Relaxed surfaces of Nb7Cu3O19 (R-3c)

Miller indices refer to the conventional cell with roughly a = 6.2 Å, c = 60.7 Å. A slab's termination, or an adsorbate's site, needn't be the most stable one. Unless it was free, the lattice is the bulk crystal's, which may come from another functional.

A (1 0 -1 16) slab (24 Cu, 56 Nb and 152 O atoms), relaxed in r2SCAN+U with the first 86 atoms held:
232
Lattice="6.249 0 0 0 35.2512 0 0 0 27.0284" pbc="T T F"
O 0.779 8.777 11.428
O 3.873 15.446 11.374
O 5.47 26.403 11.428
O 2.376 33.072 11.374
O 0 15.791 11.705
O 0 33.416 11.705
Nb 5.12 9.321 11.755
Nb 2.003 15.928 11.766
Nb 1.129 26.946 11.755
Nb 4.246 33.554 11.766
O 3.125 9.014 11.943
O 3.125 26.64 11.943
O 2.454 6.317 12.127
O 3.795 23.943 12.127
Cu 0 4.431 12.195
Nb 3.125 4.431 12.195
O 5.598 13.244 12.195
Cu 0 22.057 12.195
Nb 3.125 22.057 12.195
O 0.651 30.869 12.195
O 3.795 2.545 12.263
O 2.454 20.17 12.263
O 3.125 17.474 12.447
O 3.125 35.099 12.447
Nb 2.003 10.559 12.624
Nb 5.12 17.167 12.634
Nb 4.246 28.185 12.624
Nb 1.129 34.793 12.634
O 0 10.697 12.685
O 0 28.323 12.685
O 5.47 0.085 12.962
O 3.873 11.041 13.015
O 0.779 17.71 12.962
O 2.376 28.667 13.015
O 1.486 3.918 13.226
O 4.763 21.544 13.226
O 1.888 14.998 13.425
O 4.361 32.623 13.425
O 5.281 8.424 13.604
O 0.968 26.05 13.604
O 1.528 1.147 13.706
Nb 3.998 1.132 13.75
Cu 1.562 6.647 13.748
Cu 4.687 6.647 13.748
Nb 5.376 12.161 13.747
Nb 2.251 18.758 13.75
O 4.721 18.772 13.706
Cu 1.562 24.272 13.748
Cu 4.687 24.272 13.748
Nb 0.873 29.787 13.747
O 1.596 12.147 13.79
O 4.653 29.772 13.79
O 4.093 4.869 13.893
O 2.156 22.495 13.893
O 5.012 15.921 14.072
O 1.237 33.547 14.072
O 1.639 9.375 14.271
O 4.61 27.001 14.271
O 5.5 2.252 14.481
O 3.904 13.208 14.535
O 0.749 19.877 14.481
O 2.345 30.834 14.535
O 3.125 2.596 14.812
O 3.125 20.222 14.812
Nb 1.122 2.734 14.873
Nb 1.995 13.752 14.862
Nb 5.127 20.359 14.873
Nb 4.254 31.377 14.862
O 0 13.445 15.05
O 0 31.071 15.05
O 5.578 10.748 15.234
O 0.671 28.374 15.234
O 3.776 0.049 15.302
Nb 0 8.862 15.302
Cu 3.125 8.862 15.302
O 2.473 17.675 15.302
Nb 0 26.488 15.302
Cu 3.125 26.488 15.302
O 0.671 6.976 15.37
O 5.578 24.601 15.37
O 0 4.279 15.554
O 0 21.905 15.554
Nb 4.254 3.973 15.741
Nb 5.127 14.99 15.731
Nb 1.995 21.598 15.741
Nb 1.122 32.616 15.731
O 2.172 9.267 6.146
O 4.077 26.893 6.146
O 1.065 4.061 7.119
O 5.184 21.686 7.119
O 0.75 16.983 7.342
O 5.499 34.609 7.342
Cu 1.599 15.407 7.514
Cu 4.65 33.033 7.514
Nb 1.852 9.966 7.664
O 0.033 10.697 7.704
Nb 4.397 27.592 7.664
O 6.216 28.323 7.704
O 1.858 0.277 7.924
O 3.658 3.628 7.867
Nb 5.67 3.633 7.946
O 5.228 5.711 7.918
O 2.441 13.846 7.932
O 4.391 17.902 7.924
Nb 0.579 21.259 7.946
O 2.591 21.254 7.867
O 1.021 23.337 7.918
O 3.808 31.472 7.932
O 3.181 11.341 8.074
O 3.068 28.966 8.074
Cu 3.872 15.187 8.215
Cu 2.377 32.812 8.215
O 5.776 1.855 8.41
O 0.473 19.481 8.41
Nb 2.237 4.463 8.681
Nb 5.983 17.585 8.735
Nb 4.012 22.089 8.681
Nb 0.266 35.21 8.735
Nb 4.996 11.59 8.799
Nb 1.253 29.216 8.799
Cu 2.905 17.502 8.909
Cu 3.344 35.127 8.909
O 2.205 8.711 8.991
O 4.044 26.337 8.991
O 5.506 15.569 9.129
O 0.743 33.194 9.129
O 0.029 12.947 9.209
O 6.22 30.572 9.209
O 2.979 6.071 9.257
O 3.27 23.697 9.257
O 0.192 4.182 9.527
O 6.057 21.807 9.527
Nb 2.079 12.904 9.581
Nb 4.17 30.53 9.581
Nb 5.221 6.17 9.691
Nb 1.029 23.796 9.691
O 0.676 6.746 10
O 3.978 13.034 9.977
O 5.573 24.371 10
O 2.271 30.66 9.977
O 1.556 17.156 10.133
O 4.693 34.782 10.133
O 5.008 10.46 10.177
O 1.241 28.086 10.177
O 2.482 3.68 10.385
O 4.465 7.803 10.426
O 3.767 21.306 10.385
O 1.784 25.428 10.426
Cu 1.836 1.931 10.579
Cu 4.413 19.557 10.579
O 0.96 0.328 10.713
Nb 2.26 7.715 10.67
O 1.562 14.295 10.664
Nb 5.405 14.395 10.685
O 5.289 17.954 10.713
Nb 3.989 25.34 10.67
O 4.687 31.92 10.664
Nb 0.844 32.021 10.685
Cu 4.393 1.337 10.85
O 1.92 11.37 10.759
Cu 1.856 18.963 10.85
O 4.329 28.996 10.759
O 4.75 5.05 11.189
O 1.499 22.676 11.189
O 3.098 15.184 15.654
O 3.151 32.809 15.654
O 2.35 4.457 16.018
O 3.899 22.083 16.018
O 0.794 15.45 16.121
O 5.455 33.076 16.121
O 4.688 8.454 16.25
O 1.561 26.079 16.25
O 1.15 1.824 16.558
O 2.185 12.815 16.638
O 5.099 19.45 16.558
O 4.064 30.44 16.638
O 4.734 5.569 16.813
O 1.515 23.194 16.813
O 1.213 9.282 16.898
Cu 1.544 11.104 16.861
O 4.64 16.557 16.908
O 5.036 26.907 16.898
Cu 4.705 28.73 16.861
O 1.609 34.183 16.908
Cu 5.087 11.484 16.971
Nb 2.289 16.462 16.955
Cu 1.162 29.11 16.971
Nb 3.96 34.088 16.955
Nb 0.771 5.458 17.072
O 4.697 13.839 17.117
Nb 5.478 23.083 17.072
O 1.552 31.464 17.117
O 4.445 2.833 17.263
O 1.804 20.458 17.263
O 2.299 6.624 17.575
O 3.95 24.25 17.575
O 0.761 17.508 17.676
O 5.488 35.133 17.676
Nb 1.19 0.543 17.859
Nb 5.059 18.169 17.859
O 3.107 0.413 18.26
O 0.654 4.288 18.313
Nb 3.07 13.215 18.33
O 2.65 15.163 18.313
O 3.142 18.038 18.26
O 5.595 21.914 18.313
Nb 3.179 30.841 18.33
O 3.599 32.788 18.313
Nb 4.14 6.777 18.355
O 6.194 7.088 18.361
Nb 2.109 24.403 18.355
O 0.055 24.713 18.361
Nb 1.386 8.401 18.619
Nb 4.863 26.027 18.619
O 4.442 11.934 18.749
O 1.807 29.56 18.749
Nb 4.67 1.66 18.752
Nb 1.579 19.285 18.752
O 3.209 8.386 19.106
O 3.04 26.012 19.106
O 0.316 1.374 19.289
Cu 0.033 11.559 19.272
O 1.696 12.559 19.293
O 5.933 18.999 19.289
Cu 6.216 29.184 19.272
O 4.553 30.185 19.293
O 4.043 5.674 19.634
O 0.623 9.671 19.596
O 2.207 23.3 19.634
O 5.626 27.296 19.596
O 3.957 2.218 20.183
O 2.292 19.844 20.183
